Relaxed structures: P3221 SiO2(01-11) on Fm-3m BaSe(100)

2 cells of SiO2(01-11) on 3 of BaSe(100), with [2-1-10] along [011]; the film is strained by +2.5% and −4.1% in the plane and +0.8% along its normal. The learned potential PET-MAD placed the film on the substrate, for up to three pairs of terminations. DFT then relaxed up to 6 Å on each side of the interface, with the rest of the substrate held and the rest of the film rigid, and the same atoms of each slab alone.

The interface (18 Ba, 72 O, 18 Se and 36 Si atoms), relaxed in r2SCAN+rVV10:
144
Lattice="4.6734 0 0 0 14.0203 0 0 0 51.2" pbc="T T F"
Se 0.002 0.005 6.661
Ba 2.339 2.341 6.684
Se 0.002 4.679 6.661
Ba 2.339 7.014 6.684
Se 0.002 9.352 6.661
Ba 2.339 11.687 6.684
Ba 0.003 0.005 9.913
Se 2.338 2.343 9.919
Ba 0.003 4.679 9.913
Se 2.338 7.017 9.919
Ba 0.003 9.352 9.913
Se 2.338 11.69 9.919
Se 0 0 13.234
Ba 2.337 2.337 13.234
Se 0 4.673 13.234
Ba 2.337 7.01 13.234
Se 0 9.347 13.234
Ba 2.337 11.684 13.234
Ba 0 0 16.539
Se 2.337 2.337 16.539
Ba 0 4.673 16.539
Se 2.337 7.01 16.539
Ba 0 9.347 16.539
Se 2.337 11.684 16.539
Ba 2.354 6.975 19.672
Se 0.043 4.609 19.797
Se 0.011 9.447 19.787
Ba 2.369 2.409 19.946
Ba 2.327 11.666 19.864
Se 4.662 14.015 20.264
Se 2.545 7.178 22.604
Ba 0.051 9.112 23.207
Ba 0.421 5.485 23.755
Se 2.285 11.202 23.844
Ba 4.062 13.954 23.814
Se 3.262 3.029 23.979
O 1.81 0.354 25.044
O 4.516 7.506 25.225
Si 1.986 10.368 25.963
Si 4.133 3.116 26.059
O 0.588 4.319 26.24
O 2.466 6.121 26.224
O 2.446 8.849 26.214
Si 3.403 7.498 26.336
Si 1.086 0.428 26.441
O 0.428 10.535 26.426
O 0.025 13.169 26.424
O 0.067 1.711 26.542
O 2.742 11.46 26.881
Si 1.93 4.826 27.041
O 2.944 3.565 27.059
Si 4.303 11.777 27.124
O 1.945 0.398 27.802
O 4.03 7.446 27.845
O 1.715 5.217 28.584
O 4.44 11.93 28.718
Si 1.885 0.559 29.408
Si 4.097 7.587 29.444
O 0.042 3.566 29.685
O 2.372 10.548 29.666
O 0.31 8.891 29.846
O 2.734 1.857 29.851
Si 0.885 4.925 29.936
Si 3.317 11.845 29.89
O 0.41 0.893 29.98
O 2.635 7.89 30.045
O 2.424 13.188 30.022
O 4.614 6.222 30.157
Si 4.21 2.202 30.384
Si 1.794 9.223 30.386
O 1.841 4.689 31.23
O 4.178 11.699 31.23
O 4.177 2.472 31.982
O 1.84 9.482 31.982
Si 1.822 4.921 32.829
Si 4.158 11.931 32.829
O 2.335 0.93 33.024
O 4.672 7.94 33.024
O 2.679 6.242 33.194
O 0.342 13.252 33.194
Si 3.247 2.247 33.279
Si 0.91 9.257 33.279
O 0.343 5.263 33.363
O 2.68 12.273 33.363
O 2.339 3.565 33.537
O 0.002 10.575 33.537
Si 4.157 6.582 33.729
Si 1.82 13.592 33.729
O 4.178 2.02 34.576
O 1.841 9.03 34.576
O 4.177 6.813 35.328
O 1.84 13.823 35.328
Si 4.158 2.252 36.175
Si 1.822 9.262 36.175
O 2.335 5.271 36.371
O 4.672 12.281 36.371
O 0.342 3.573 36.54
O 2.679 10.583 36.54
Si 3.247 6.587 36.626
Si 0.91 13.598 36.626
O 2.68 2.594 36.709
O 0.343 9.604 36.709
O 0.002 0.895 36.883
O 2.339 7.905 36.883
Si 1.82 3.913 37.075
Si 4.157 10.923 37.075
O 4.178 6.36 37.922
O 1.841 13.37 37.922
O 1.84 4.143 38.675
O 4.177 11.154 38.675
Si 4.156 6.613 39.515
Si 1.819 13.623 39.515
O 4.616 2.623 39.588
O 2.28 9.633 39.588
O 2.686 0.907 39.867
Si 0.874 3.894 39.933
O 0.349 7.917 39.867
Si 3.211 10.904 39.933
O 2.68 6.957 40.052
O 0.343 13.967 40.052
O 0.004 5.253 40.291
O 2.341 12.263 40.291
Si 4.157 1.29 40.396
Si 1.821 8.3 40.396
O 1.772 3.56 41.225
O 4.109 10.57 41.225
O 4.223 1.643 41.95
O 1.887 8.653 41.95
O 2.361 0.106 42.819
Si 1.917 3.838 42.803
O 0.024 7.116 42.819
Si 4.254 10.848 42.803
O 2.775 5.238 42.89
O 0.438 12.249 42.89
Si 4.271 5.65 43.033
Si 1.934 12.661 43.033
Si 3.484 1.285 43.391
O 0.491 4.397 43.391
Si 1.147 8.295 43.391
O 2.828 11.407 43.391
O 2.515 2.622 43.608
O 0.178 9.633 43.608
O 4.351 0.753 44.529
O 2.014 7.763 44.529

The strained slab of P3221 SiO2(01-11) alone (72 O and 36 Si atoms), relaxed in r2SCAN+rVV10:
108
Lattice="4.6734 0 0 0 14.0203 0 0 0 33.6" pbc="T T F"
O 2.085 1.126 7.289
O 4.422 8.136 7.288
O 2.533 6.228 8.129
O 0.197 13.237 8.13
O 0.517 4.419 8.287
O 2.854 11.428 8.288
Si 1.169 0.556 8.37
Si 3.506 7.566 8.369
Si 4.275 3.169 8.606
Si 1.938 10.178 8.606
O 2.807 3.626 8.85
O 0.471 10.635 8.85
O 0.034 1.724 8.928
Si 1.92 5.004 8.916
O 2.37 8.733 8.928
Si 4.257 12.013 8.916
O 1.876 0.165 9.819
O 4.212 7.176 9.819
O 1.741 5.269 10.496
O 4.078 12.279 10.497
Si 1.811 0.538 11.367
Si 4.148 7.548 11.367
O 4.669 3.595 11.486
O 2.332 10.605 11.486
O 2.663 1.887 11.709
O 0.326 8.897 11.709
Si 0.872 4.947 11.813
Si 3.209 11.957 11.813
O 0.332 0.918 11.881
O 2.669 7.928 11.881
Si 4.146 2.231 12.229
O 4.625 6.224 12.181
Si 1.809 9.241 12.229
O 2.288 13.233 12.181
O 1.848 4.698 13.072
O 4.184 11.708 13.072
O 4.184 2.481 13.825
O 1.847 9.491 13.825
Si 1.828 4.93 14.672
Si 4.165 11.94 14.672
O 2.342 0.939 14.867
O 0.005 7.949 14.867
O 2.685 6.251 15.037
O 0.349 13.261 15.037
Si 3.254 2.256 15.122
Si 0.917 9.266 15.122
O 0.35 5.272 15.206
O 2.687 12.282 15.206
O 2.346 3.574 15.379
O 0.009 10.584 15.379
Si 4.163 6.591 15.572
Si 1.827 13.601 15.572
O 4.184 2.029 16.419
O 1.848 9.039 16.419
O 4.184 6.822 17.171
O 1.847 13.832 17.171
Si 4.165 2.261 18.018
Si 1.828 9.271 18.018
O 2.342 5.28 18.213
O 0.005 12.29 18.213
O 0.349 3.582 18.383
O 2.685 10.592 18.383
Si 3.254 6.597 18.468
Si 0.917 13.607 18.468
O 2.687 2.603 18.552
O 0.35 9.613 18.552
O 0.009 0.904 18.726
O 2.346 7.914 18.726
Si 1.827 3.922 18.918
Si 4.163 10.932 18.918
O 4.184 6.369 19.765
O 1.848 13.38 19.765
O 1.847 4.153 20.518
O 4.184 11.163 20.518
O 4.623 2.632 21.43
Si 4.162 6.622 21.358
O 2.286 9.642 21.43
Si 1.826 13.632 21.358
O 2.692 0.916 21.71
O 0.355 7.926 21.71
Si 0.881 3.903 21.776
Si 3.218 10.913 21.776
O 2.686 6.966 21.895
O 0.35 13.976 21.895
O 0.011 5.262 22.134
O 2.348 12.272 22.134
Si 4.164 1.299 22.238
Si 1.827 8.309 22.238
O 1.779 3.569 23.067
O 4.116 10.579 23.067
O 4.23 1.652 23.792
O 1.893 8.662 23.792
Si 1.924 3.847 24.646
Si 4.261 10.857 24.646
O 2.367 0.115 24.661
O 2.782 5.247 24.732
O 0.031 7.125 24.661
O 0.445 12.258 24.732
Si 4.277 5.66 24.876
Si 1.941 12.67 24.876
Si 3.49 1.294 25.233
O 0.498 4.406 25.234
Si 1.154 8.304 25.233
O 2.835 11.416 25.234
O 2.521 2.632 25.451
O 0.185 9.642 25.451
O 4.358 0.762 26.372
O 2.021 7.772 26.372
